Relaxed structures from a DFT study of N on O's site in amorphous In-Ga-Zn oxide (In:Ga:Zn = 2:1:1)

They can include metastable forms and reference structures, such as a clean host or a free molecule. Learned potentials proposed many of the starting structures, and made any amorphous part.

A periodic cell (Ga18In36O99Zn18), relaxed in r2SCAN:
171
Lattice="12.996 0 0 0 12.996 0 0 0 12.996" pbc="T T T"
O 10.401 2.56 0.104
Zn 4.38 11.565 0.152
O 3.426 2.59 0.378
In 10.282 6.348 0.388
O 10.807 12.526 0.385
O 6.78 2.797 0.557
In 7.334 8.627 0.645
In 4.577 6.587 0.654
O 8.208 12.622 0.679
O 5.41 0.101 0.813
Ga 2.44 9.275 0.92
O 0.932 10.67 0.967
O 4.08 8.449 1.069
Zn 8.634 3.529 1.21
In 11.982 3.589 1.198
O 8.966 7.609 1.382
In 12.519 9.142 1.371
Zn 2.59 4.247 1.558
O 0.61 4.956 1.648
O 1.287 7.898 1.588
Ga 9.655 0.219 1.666
O 6.565 10.246 1.672
O 3.48 10.734 1.711
O 1.805 0.618 1.76
Zn 5.801 3.994 1.881
O 10.28 4.695 1.859
O 11.613 7.187 1.961
Zn 6.737 12.119 1.968
In 4.008 1.222 2.068
O 6.318 7.338 2.081
O 4.284 5.175 2.243
O 10.854 9.983 2.185
O 9.029 1.872 2.405
In 4.967 9.48 2.723
O 7.464 4.463 2.771
In 2.007 11.773 2.784
O 12.025 2.274 2.873
O 2.693 2.893 3.03
In 10.05 8.178 3.028
O 5.398 2.468 3.106
In 0.217 6.423 3.219
Ga 7.212 6.233 3.251
O 10.368 12.872 3.305
In 0.967 1.91 3.566
O 3.808 12.766 3.611
In 7.348 2.097 3.706
Ga 10.058 4.927 3.657
O 7.019 12.985 3.659
Ga 10.515 1.722 3.833
Zn 10.776 11.044 3.788
Zn 3.946 6.159 3.899
O 8.976 6.445 4.021
O 4.011 8.15 4.011
O 1.986 6.18 4.335
O 1.657 10.417 4.294
Zn 4.052 3.031 4.421
O 9.513 3.353 4.436
O 11.702 5.372 4.362
O 12.972 8.153 4.427
O 5.917 10.177 4.593
O 1.364 0.212 4.765
O 10.033 9.227 4.752
O 6.262 6.399 4.893
Ga 6.829 11.767 5.042
In 2.012 8.419 5.075
Ga 3.249 0.129 5.323
O 0.74 3.128 5.278
O 4.115 4.716 5.356
O 11.719 11.248 5.472
In 5.486 8.354 5.615
O 8.549 11.513 5.62
O 10.711 1.377 5.675
O 7.047 2.706 5.74
O 3.893 1.756 5.884
In 1.978 4.706 5.9
In 11.816 8.999 5.93
In 0.749 11.508 5.929
Zn 8.772 6.726 6.012
In 6.079 4.73 6.245
Ga 11.804 5.547 6.203
Zn 10.216 12.512 6.176
Zn 12.388 2.328 6.347
Zn 8.936 9.808 6.323
O 5.752 12.527 6.394
In 9.179 3.104 6.491
O 3.479 7.823 6.494
O 7.698 8.275 6.535
O 10.675 6.963 6.573
O 2.884 11.837 6.648
O 0.471 6.075 6.739
O 0.828 9.429 6.831
O 11.171 3.982 6.947
In 5.642 1.586 7.04
O 8.137 5.038 6.965
O 5.448 9.294 7.565
O 10.581 9.539 7.601
In 4.638 11.186 7.562
O 2.077 4.186 7.925
O 5.333 3.689 7.955
O 12.929 11.867 8.04
O 9.765 12.314 8.032
O 12.578 1.897 8.222
Ga 3.952 7.885 8.247
O 5.641 6.89 8.337
Zn 10.453 7.757 8.349
Ga 7.034 8.194 8.286
O 9.6 2.48 8.405
O 7.147 1.404 8.543
In 0.991 5.891 8.732
In 1.339 10.195 8.698
O 4.146 1.096 8.779
Ga 11.294 3.199 8.788
In 3.309 2.966 8.949
Zn 8.508 5.348 8.877
In 11.105 11.095 9.017
O 8.687 7.277 9.057
O 2.886 6.643 9.174
In 0.593 0.497 9.337
Zn 5.349 5.241 9.252
O 3.291 9.358 9.283
In 9.056 0.681 9.387
O 12.4 4.649 9.408
O 12.026 7.316 9.537
O 5.167 11.711 9.514
O 7.524 9.383 9.581
Zn 5.95 0.455 9.698
O 1.965 11.893 9.73
Zn 7.119 2.887 9.841
O 9.921 4.673 10.026
O 7.054 4.794 10.164
Zn 3.578 12.755 10.207
O 12.899 10.093 10.275
O 1.795 2.156 10.373
O 4.049 4.359 10.494
Ga 11.264 5.863 10.53
O 10.279 9.746 10.576
O 10.521 12.648 10.624
O 11.416 2.575 10.65
Ga 8.736 8.415 10.779
In 6.588 10.706 10.777
O 1.238 5.602 10.946
Ga 11.795 8.655 10.909
O 7.609 12.53 10.917
O 8.529 2.102 11.048
In 0.355 3.622 11.02
Ga 3.094 5.943 10.991
O 5.749 1.863 11.052
Ga 3.79 9.021 11.111
O 4.307 7.289 11.413
O 10.216 7.276 11.444
O 0.299 0.086 11.512
Ga 9.786 3.406 11.483
Ga 7.347 5.6 11.844
O 7.431 7.415 11.837
In 1.189 11.188 11.784
O 5.001 10.168 11.913
O 2.261 9.404 12.035
In 11.508 0.991 12.077
O 8.175 9.886 12.134
In 9.442 11.514 12.065
O 3.014 12.553 12.092
In 4.938 3.36 12.198
O 11.882 5.245 12.278
In 7.087 1.02 12.521
O 12.596 8.174 12.473
O 8.853 4.786 12.561
In 1.879 1.244 12.656
O 0.257 2.567 12.84
O 5.836 5.157 12.809
O 2.791 5.607 12.949
In 0.761 6.419 12.99

A periodic cell (Ga18In36NO98Zn18, charge +1), relaxed in r2SCAN:
171
Lattice="12.996 0 0 0 12.996 0 0 0 12.996" pbc="T T T"
O 10.386 2.582 0.078
Zn 4.372 11.555 0.334
O 3.423 2.611 0.366
In 10.296 6.342 0.414
O 10.876 12.543 0.417
O 6.777 2.837 0.512
O 8.254 12.64 0.634
In 4.562 6.624 0.655
O 5.42 0.144 0.789
In 7.406 8.579 0.772
O 4.168 8.543 0.886
Ga 2.438 9.265 0.914
O 0.887 10.668 1.002
Zn 8.649 3.551 1.207
In 11.987 3.611 1.176
O 6.356 10.335 1.332
In 12.527 9.125 1.448
O 8.968 7.509 1.513
Zn 2.607 4.279 1.555
O 0.636 4.961 1.644
O 1.332 7.892 1.601
Ga 9.677 0.241 1.663
O 1.746 0.676 1.799
O 3.423 10.676 1.789
Zn 5.823 4.05 1.867
O 10.295 4.698 1.87
Zn 6.764 12.137 1.915
O 11.65 7.167 1.981
In 4.01 1.271 2.058
O 4.295 5.229 2.247
O 6.311 7.439 2.202
O 10.819 9.949 2.22
O 9.037 1.891 2.379
O 7.482 4.522 2.747
In 4.992 9.449 2.679
In 1.957 11.806 2.786
O 12.028 2.309 2.858
O 2.725 2.933 3.023
O 5.44 2.503 3.069
In 10.123 8.12 3.114
In 0.253 6.389 3.243
Ga 7.245 6.267 3.304
O 10.375 12.886 3.306
In 0.978 1.947 3.538
O 3.806 12.781 3.545
O 7.07 12.969 3.601
In 7.372 2.095 3.685
Ga 10.073 4.92 3.669
Ga 10.547 1.728 3.835
Zn 10.728 11.044 3.816
Zn 3.971 6.178 3.933
O 4.008 8.173 3.986
O 9.001 6.428 4.096
O 1.59 10.413 4.26
Zn 4.1 3.079 4.39
O 9.515 3.341 4.425
O 11.715 5.372 4.375
O 2.017 6.174 4.363
O 12.966 8.129 4.433
O 6.075 10.111 4.452
O 1.358 0.233 4.717
O 10.053 9.207 4.805
O 6.286 6.422 4.94
Ga 6.903 11.732 4.976
In 2.016 8.444 5.055
Ga 3.247 0.174 5.256
O 0.775 3.128 5.277
O 4.16 4.73 5.388
O 11.728 11.252 5.48
In 5.517 8.396 5.608
O 8.624 11.517 5.571
O 10.761 1.391 5.676
O 7.087 2.719 5.725
O 3.987 1.763 5.797
In 2.016 4.683 5.919
In 0.761 11.529 5.912
In 11.845 9.013 5.958
Zn 8.774 6.761 6.068
Ga 11.829 5.561 6.213
Zn 10.268 12.531 6.176
In 6.099 4.724 6.285
O 5.802 12.466 6.289
Zn 12.441 2.312 6.355
Zn 8.968 9.833 6.358
In 9.218 3.141 6.481
O 3.522 7.884 6.464
O 2.858 11.851 6.526
O 10.692 6.963 6.613
O 7.707 8.323 6.597
O 0.507 6.053 6.748
O 0.833 9.433 6.838
In 5.756 1.499 6.944
O 11.215 3.982 6.937
O 8.142 5.054 7.001
In 4.579 11.26 7.53
O 5.465 9.404 7.562
O 10.597 9.553 7.639
O 2.16 4.152 7.946
O 5.397 3.652 8.046
O 9.801 12.333 8.031
O 12.969 11.887 8.052
O 12.633 1.893 8.24
Ga 3.936 7.917 8.226
O 5.63 6.96 8.349
Ga 7 8.29 8.335
O 4.119 0.975 8.367
O 9.634 2.525 8.389
Zn 10.463 7.766 8.375
O 7.185 1.351 8.527
In 1.03 5.853 8.728
In 1.285 10.203 8.722
Ga 11.343 3.199 8.766
Zn 8.502 5.395 8.908
In 3.413 2.931 8.984
In 11.118 11.109 9.039
O 8.668 7.346 9.095
N 4.547 12.734 9.077
O 2.884 6.679 9.166
O 3.26 9.398 9.226
In 9.129 0.747 9.348
Zn 5.358 5.309 9.267
In 0.681 0.489 9.356
O 12.417 4.651 9.408
O 12.007 7.324 9.577
O 7.405 9.394 9.749
Zn 6.187 0.271 9.795
Zn 7.011 2.897 9.753
O 1.9 11.808 9.897
O 9.917 4.714 10.039
O 7.051 4.821 10.181
O 12.808 10.098 10.288
O 1.884 2.136 10.358
O 4.069 4.398 10.501
O 11.404 2.594 10.63
Ga 11.285 5.857 10.55
O 10.231 9.767 10.625
Zn 3.603 12.293 10.643
O 10.477 12.663 10.649
Ga 8.739 8.378 10.809
O 1.255 5.595 10.938
O 5.699 1.876 10.97
O 8.491 2.103 10.999
In 0.402 3.603 10.977
Ga 3.105 5.978 10.986
Ga 11.751 8.647 10.954
Ga 3.677 9.04 11.049
O 7.495 12.461 10.98
In 6.669 10.578 11.203
O 4.32 7.36 11.353
O 0.273 0.132 11.519
Ga 9.752 3.414 11.451
O 10.214 7.286 11.486
O 4.682 10.601 11.492
Ga 7.34 5.606 11.868
O 7.436 7.431 11.919
In 1.035 11.172 11.87
O 2.192 9.395 12.035
In 11.492 1.03 12.069
In 9.573 11.469 12.127
In 4.953 3.366 12.187
O 11.896 5.271 12.298
O 8.287 9.85 12.307
O 2.86 12.461 12.38
In 7.087 1.06 12.505
O 12.582 8.2 12.515
O 8.852 4.796 12.565
In 1.848 1.256 12.702
O 0.261 2.61 12.811
O 5.819 5.19 12.832
O 2.801 5.666 12.934
In 0.757 6.435 12.989

A periodic cell (Ga18In36NO98Zn18, charge +1), relaxed in HSE06:
171
Lattice="12.996 0 0 0 12.996 0 0 0 12.996" pbc="T T T"
O 10.406 2.577 0.081
Zn 4.338 11.557 0.324
O 3.423 2.591 0.358
In 10.299 6.345 0.421
O 10.832 12.554 0.394
O 6.753 2.839 0.504
In 4.539 6.607 0.63
O 8.235 12.667 0.644
O 5.4 0.134 0.794
In 7.419 8.57 0.772
O 4.151 8.508 0.916
Ga 2.436 9.257 0.92
O 0.887 10.664 0.999
Zn 8.63 3.579 1.234
In 11.993 3.61 1.173
O 6.365 10.3 1.346
In 12.531 9.118 1.41
O 9.005 7.55 1.499
Zn 2.596 4.275 1.557
O 0.625 4.97 1.648
O 1.319 7.889 1.588
Ga 9.664 0.267 1.657
O 1.738 0.655 1.807
O 3.43 10.657 1.793
Zn 5.822 4.05 1.879
O 10.31 4.707 1.868
Zn 6.748 12.114 1.901
O 11.655 7.179 1.995
In 4.006 1.271 2.053
O 4.288 5.231 2.231
O 6.336 7.45 2.212
O 10.866 9.951 2.227
O 9.012 1.905 2.397
O 7.476 4.55 2.738
In 5.004 9.415 2.677
In 1.977 11.793 2.787
O 12.041 2.318 2.856
O 2.72 2.909 3.013
O 5.443 2.489 3.062
In 10.136 8.143 3.107
In 0.255 6.407 3.247
Ga 7.248 6.279 3.32
O 10.382 12.913 3.287
In 0.979 1.933 3.541
O 3.792 12.795 3.537
O 7.066 12.934 3.596
In 7.346 2.033 3.69
Ga 10.093 4.943 3.665
Ga 10.553 1.749 3.833
Zn 10.784 11.074 3.793
Zn 3.956 6.176 3.923
O 4.015 8.171 4.002
O 9.01 6.444 4.084
O 1.607 10.423 4.271
Zn 4.096 3.064 4.384
O 9.551 3.367 4.426
O 11.727 5.396 4.378
O 2.01 6.162 4.359
O 0.007 8.12 4.479
O 6.067 10.1 4.46
O 1.361 0.238 4.731
O 10.085 9.205 4.8
O 6.301 6.424 4.963
Ga 6.913 11.711 4.98
In 2.031 8.459 5.066
Ga 3.243 0.182 5.249
O 0.793 3.112 5.274
O 4.163 4.72 5.369
O 11.755 11.266 5.471
In 5.51 8.4 5.622
O 8.63 11.51 5.573
O 10.757 1.4 5.667
O 7.102 2.704 5.708
O 4.021 1.746 5.788
In 2.01 4.678 5.902
In 0.782 11.533 5.918
In 11.862 9.041 5.953
Zn 8.764 6.76 6.067
Ga 11.83 5.575 6.216
Zn 10.272 12.534 6.175
In 6.104 4.702 6.259
Zn 8.982 9.819 6.341
O 5.841 12.473 6.297
Zn 12.442 2.321 6.36
In 9.238 3.163 6.467
O 3.521 7.9 6.471
O 2.879 11.863 6.52
O 10.683 6.958 6.619
O 7.7 8.329 6.61
O 0.512 6.025 6.762
O 0.838 9.466 6.849
In 5.775 1.5 6.946
O 11.225 3.99 6.938
O 8.136 5.042 6.996
In 4.601 11.29 7.514
O 5.453 9.428 7.56
O 10.62 9.562 7.629
O 2.176 4.133 7.918
O 5.388 3.665 8.014
O 9.816 12.345 8.037
O 12.96 11.893 8.07
O 12.628 1.891 8.247
Ga 3.913 7.911 8.235
Ga 6.985 8.301 8.34
O 4.155 0.988 8.379
O 9.639 2.541 8.373
O 5.611 6.99 8.382
Zn 10.464 7.778 8.371
O 7.194 1.36 8.536
In 1.046 5.798 8.722
In 1.264 10.208 8.738
Ga 11.345 3.201 8.767
Zn 8.51 5.404 8.911
In 3.412 2.927 8.971
In 11.108 11.106 9.041
O 8.666 7.353 9.097
N 4.556 12.752 9.062
Zn 5.364 5.299 9.249
O 2.877 6.648 9.157
O 3.218 9.37 9.24
In 9.145 0.77 9.325
In 0.668 0.489 9.362
O 12.416 4.644 9.419
O 11.985 7.324 9.591
Zn 6.198 0.281 9.802
Zn 7.033 2.891 9.787
O 7.395 9.389 9.759
O 1.882 11.811 9.899
O 9.921 4.714 10.057
O 7.055 4.823 10.177
O 1.873 2.132 10.321
O 12.803 10.103 10.302
O 4.067 4.379 10.491
O 11.405 2.59 10.633
Ga 11.285 5.859 10.563
O 10.226 9.763 10.617
Zn 3.594 12.279 10.619
O 10.449 12.666 10.644
Ga 8.74 8.375 10.809
O 1.253 5.563 10.932
O 5.711 1.881 10.986
O 8.506 2.09 11.005
In 0.405 3.58 10.967
Ga 3.096 5.956 10.976
Ga 11.742 8.647 10.954
Ga 3.654 9.036 11.05
O 7.457 12.441 11.017
In 6.655 10.557 11.208
O 4.279 7.356 11.362
O 0.261 0.137 11.526
Ga 9.754 3.413 11.465
O 10.206 7.287 11.501
O 4.676 10.589 11.487
Ga 7.337 5.604 11.868
O 7.439 7.429 11.928
In 1.037 11.182 11.874
O 2.194 9.417 12.05
In 11.474 1.022 12.054
In 9.523 11.498 12.112
In 4.942 3.362 12.187
O 11.891 5.283 12.309
O 8.279 9.86 12.305
O 2.846 12.474 12.364
In 7.065 1.061 12.518
O 12.585 8.182 12.503
O 8.844 4.792 12.574
In 1.831 1.246 12.729
O 0.282 2.628 12.808
O 5.802 5.19 12.806
O 2.783 5.654 12.925
In 0.75 6.418 12.988

A periodic cell (Ga18In36O99Zn18), relaxed in HSE06:
171
Lattice="12.996 0 0 0 12.996 0 0 0 12.996" pbc="T T T"
O 10.415 2.551 0.111
Zn 4.352 11.561 0.145
O 3.424 2.579 0.369
In 10.287 6.347 0.393
O 10.765 12.544 0.378
O 6.755 2.807 0.552
In 4.567 6.576 0.635
In 7.365 8.623 0.642
O 8.187 12.658 0.689
O 5.386 0.096 0.816
Ga 2.442 9.266 0.915
O 0.936 10.663 0.959
O 4.071 8.422 1.078
Zn 8.611 3.558 1.237
In 11.986 3.586 1.197
In 12.53 9.133 1.338
O 9 7.635 1.378
Zn 2.583 4.243 1.556
O 0.602 4.963 1.649
O 1.282 7.895 1.572
Ga 9.64 0.255 1.667
O 6.565 10.222 1.658
O 3.487 10.708 1.718
O 1.806 0.598 1.762
Zn 5.797 3.992 1.9
O 10.295 4.701 1.858
O 11.623 7.192 1.969
Zn 6.716 12.099 1.955
In 3.995 1.221 2.064
O 6.339 7.345 2.075
O 4.278 5.179 2.229
O 10.9 9.978 2.189
O 9.002 1.89 2.43
In 4.985 9.44 2.708
O 7.457 4.485 2.767
In 2.027 11.758 2.778
O 12.04 2.283 2.877
O 2.686 2.871 3.022
In 10.074 8.191 3.022
O 5.395 2.451 3.102
In 0.224 6.436 3.223
Ga 7.219 6.246 3.257
O 10.37 12.899 3.291
In 0.968 1.902 3.58
O 3.785 12.78 3.607
In 7.319 2.038 3.713
Ga 10.078 4.947 3.654
O 7.01 12.951 3.656
Ga 10.524 1.742 3.838
Zn 10.818 11.072 3.764
Zn 3.93 6.155 3.894
O 8.985 6.456 4.012
O 4.019 8.15 4.018
O 1.98 6.174 4.34
O 1.663 10.433 4.3
Zn 4.043 3.016 4.419
O 9.555 3.378 4.443
O 11.715 5.396 4.365
O 0.009 8.146 4.462
O 5.93 10.158 4.581
O 10.063 9.225 4.739
O 1.36 0.227 4.797
O 6.277 6.4 4.907
Ga 6.838 11.745 5.048
In 2.025 8.439 5.082
Ga 3.239 0.134 5.323
O 0.758 3.122 5.284
O 4.119 4.706 5.341
O 11.74 11.26 5.461
In 5.483 8.359 5.62
O 8.556 11.506 5.62
O 10.712 1.384 5.672
O 7.063 2.692 5.723
O 3.926 1.738 5.879
In 1.976 4.707 5.898
In 11.832 9.024 5.92
In 0.761 11.514 5.935
Zn 8.769 6.725 6.011
In 6.091 4.707 6.213
Ga 11.805 5.557 6.207
Zn 10.218 12.514 6.18
Zn 8.949 9.791 6.301
Zn 12.392 2.337 6.359
O 5.788 12.525 6.407
In 9.199 3.12 6.481
O 3.48 7.843 6.493
O 7.695 8.275 6.544
O 10.672 6.961 6.576
O 2.904 11.842 6.646
O 0.473 6.048 6.757
O 0.835 9.462 6.839
In 5.657 1.585 7.046
O 11.18 3.989 6.954
O 8.137 5.027 6.96
O 5.445 9.312 7.55
O 10.602 9.545 7.581
In 4.657 11.2 7.552
O 5.345 3.699 7.924
O 2.102 4.181 7.914
O 9.771 12.324 8.043
O 12.91 11.867 8.061
O 12.576 1.896 8.235
Zn 10.459 7.77 8.346
Ga 3.929 7.884 8.251
Ga 7.02 8.204 8.288
O 9.604 2.481 8.39
O 5.619 6.922 8.372
O 7.149 1.409 8.553
In 0.991 5.85 8.737
In 1.325 10.203 8.71
O 4.161 1.119 8.785
Ga 11.292 3.195 8.796
Zn 8.517 5.358 8.879
In 3.305 2.964 8.954
In 11.089 11.086 9.017
O 8.687 7.287 9.056
Zn 5.361 5.234 9.232
O 2.858 6.642 9.173
In 0.574 0.493 9.346
O 3.269 9.347 9.285
In 9.06 0.695 9.377
O 12.4 4.633 9.424
O 12.018 7.298 9.545
O 5.161 11.72 9.505
O 7.505 9.375 9.595
Zn 5.955 0.46 9.707
O 1.946 11.902 9.727
Zn 7.124 2.883 9.867
O 9.925 4.665 10.038
O 7.061 4.798 10.16
Zn 3.563 12.754 10.189
O 12.908 10.087 10.289
O 1.784 2.148 10.358
O 4.049 4.356 10.483
Ga 11.263 5.856 10.545
O 10.287 9.707 10.53
O 10.483 12.638 10.633
O 11.411 2.564 10.659
Ga 8.745 8.414 10.771
In 6.576 10.703 10.77
O 1.237 5.569 10.949
Ga 11.802 8.643 10.899
O 7.571 12.531 10.941
In 0.354 3.6 11.018
Ga 3.086 5.935 10.98
O 5.746 1.875 11.064
O 8.536 2.092 11.054
Ga 3.777 9.021 11.105
O 4.278 7.29 11.412
O 0.281 0.085 11.516
Ga 9.785 3.4 11.498
O 10.214 7.263 11.456
Ga 7.348 5.601 11.842
O 7.448 7.416 11.849
In 1.186 11.194 11.784
O 4.987 10.178 11.89
O 2.267 9.426 12.04
In 11.491 0.981 12.07
O 8.188 9.897 12.127
In 9.387 11.558 12.077
O 2.99 12.561 12.085
In 4.924 3.368 12.197
O 11.878 5.245 12.29
In 7.054 1.03 12.535
O 12.6 8.153 12.462
O 8.847 4.781 12.568
In 1.865 1.236 12.671
O 0.269 2.574 12.841
O 5.822 5.162 12.782
O 2.783 5.606 12.94
In 0.758 6.402 12.989

A periodic cell (Ga18In36NO98Zn18, net moment 1 μB), relaxed in r2SCAN:
171
Lattice="12.996 0 0 0 12.996 0 0 0 12.996" pbc="T T T"
O 10.412 2.552 0.094
O 3.429 2.585 0.351
In 10.29 6.362 0.391
Zn 4.49 11.469 0.354
O 10.849 12.533 0.371
O 6.821 2.809 0.531
In 4.578 6.593 0.629
In 7.355 8.655 0.634
O 8.248 12.635 0.71
O 5.433 0.131 0.788
O 4.158 8.5 0.902
Ga 2.445 9.248 0.916
O 0.909 10.65 0.986
Zn 8.663 3.528 1.198
In 11.995 3.588 1.172
O 8.975 7.637 1.394
In 12.526 9.123 1.415
O 6.365 10.346 1.415
Zn 2.597 4.262 1.532
O 0.617 4.964 1.632
O 1.32 7.877 1.586
Ga 9.707 0.234 1.661
O 1.783 0.642 1.768
O 3.438 10.647 1.791
Zn 5.848 4.021 1.855
O 10.298 4.704 1.851
In 4.019 1.241 2.041
O 11.618 7.186 1.976
Zn 6.771 12.152 1.955
O 6.332 7.447 2.13
O 4.311 5.201 2.224
O 10.859 9.989 2.212
O 9.058 1.883 2.406
O 7.492 4.528 2.742
In 5.003 9.421 2.689
In 1.985 11.788 2.782
O 12.041 2.304 2.867
O 2.708 2.922 2.99
O 5.437 2.489 3.059
In 10.068 8.184 3.056
In 0.214 6.4 3.227
Ga 7.234 6.282 3.252
O 10.421 12.888 3.301
In 0.987 1.924 3.544
O 3.83 12.754 3.541
Ga 10.057 4.931 3.646
O 7.059 12.98 3.641
In 7.371 2.089 3.693
Ga 10.546 1.737 3.836
Zn 10.792 11.058 3.818
Zn 3.947 6.162 3.892
O 8.997 6.465 4.027
O 4.003 8.148 3.98
O 1.99 6.177 4.32
O 1.627 10.414 4.283
Zn 4.082 3.09 4.353
O 9.519 3.359 4.432
O 11.698 5.364 4.37
O 12.972 8.149 4.415
O 6.028 10.127 4.492
O 1.387 0.21 4.716
O 10.063 9.235 4.779
O 6.282 6.425 4.891
Ga 6.87 11.745 5.007
In 2.01 8.429 5.059
Ga 3.286 0.142 5.256
O 0.763 3.127 5.272
O 4.134 4.74 5.342
O 11.743 11.267 5.503
In 5.496 8.367 5.589
O 8.587 11.519 5.602
O 10.741 1.391 5.678
O 3.943 1.773 5.747
O 7.077 2.707 5.725
In 1.986 4.719 5.888
In 11.848 9.006 5.946
In 0.782 11.525 5.93
Zn 8.796 6.746 6.019
In 6.105 4.752 6.231
Ga 11.802 5.539 6.211
Zn 10.239 12.534 6.189
O 5.748 12.52 6.291
Zn 12.436 2.321 6.37
Zn 8.978 9.831 6.354
In 9.205 3.104 6.487
O 3.485 7.812 6.461
O 7.729 8.299 6.534
O 10.692 6.968 6.586
O 2.898 11.85 6.572
O 0.468 6.091 6.72
O 0.849 9.432 6.843
O 8.167 5.047 6.95
In 5.659 1.587 6.967
O 11.185 3.967 6.961
O 5.442 9.314 7.51
In 4.637 11.233 7.523
O 10.625 9.554 7.627
O 5.389 3.751 7.942
O 2.065 4.225 7.91
O 9.763 12.296 8.033
O 0.025 11.888 8.073
O 12.619 1.877 8.244
Ga 3.953 7.891 8.214
O 5.643 6.919 8.331
Ga 7.033 8.212 8.265
O 9.578 2.441 8.403
Zn 10.462 7.769 8.358
O 4.117 1.209 8.475
O 7.038 1.309 8.618
In 0.968 5.92 8.72
In 1.347 10.193 8.723
Ga 11.297 3.159 8.79
In 3.325 3.024 8.905
Zn 8.52 5.351 8.864
In 11.148 11.135 9.035
O 8.696 7.278 9.052
Zn 5.388 5.268 9.248
O 2.87 6.665 9.157
In 0.764 0.508 9.337
O 3.292 9.339 9.278
In 8.986 0.63 9.397
O 12.405 4.642 9.398
O 12.038 7.316 9.548
N 5.242 11.789 9.453
O 7.528 9.366 9.58
Zn 5.504 0.653 9.696
Zn 7.14 2.877 9.801
O 2.056 11.839 9.809
O 9.925 4.67 10.014
O 7.074 4.79 10.165
O 12.885 10.093 10.289
O 1.848 2.179 10.362
O 4.069 4.379 10.476
Ga 11.271 5.851 10.524
O 11.423 2.594 10.649
O 10.274 9.756 10.593
Zn 3.748 11.974 10.648
O 10.569 12.651 10.6
In 6.673 10.791 10.708
Ga 8.734 8.411 10.772
O 1.24 5.611 10.938
Ga 11.776 8.649 10.926
O 8.531 2.122 11.037
In 0.38 3.617 10.994
Ga 3.094 5.944 10.957
O 7.779 12.525 11.002
O 5.752 1.914 11.064
Ga 3.748 8.965 11.1
O 4.343 7.27 11.37
O 10.22 7.277 11.439
O 0.337 0.093 11.49
Ga 9.794 3.409 11.476
O 4.836 10.394 11.663
Ga 7.372 5.598 11.838
O 7.44 7.415 11.848
In 1.101 11.151 11.854
In 11.532 0.991 12.038
O 2.226 9.357 12.03
O 8.157 9.898 12.119
In 9.48 11.515 12.064
In 4.937 3.396 12.201
O 11.886 5.255 12.278
O 2.943 12.405 12.331
In 7.134 1.028 12.496
O 12.581 8.181 12.496
In 1.896 1.219 12.644
O 8.879 4.799 12.557
O 0.28 2.569 12.816
O 5.862 5.173 12.823
O 2.806 5.612 12.927
In 0.761 6.421 12.975
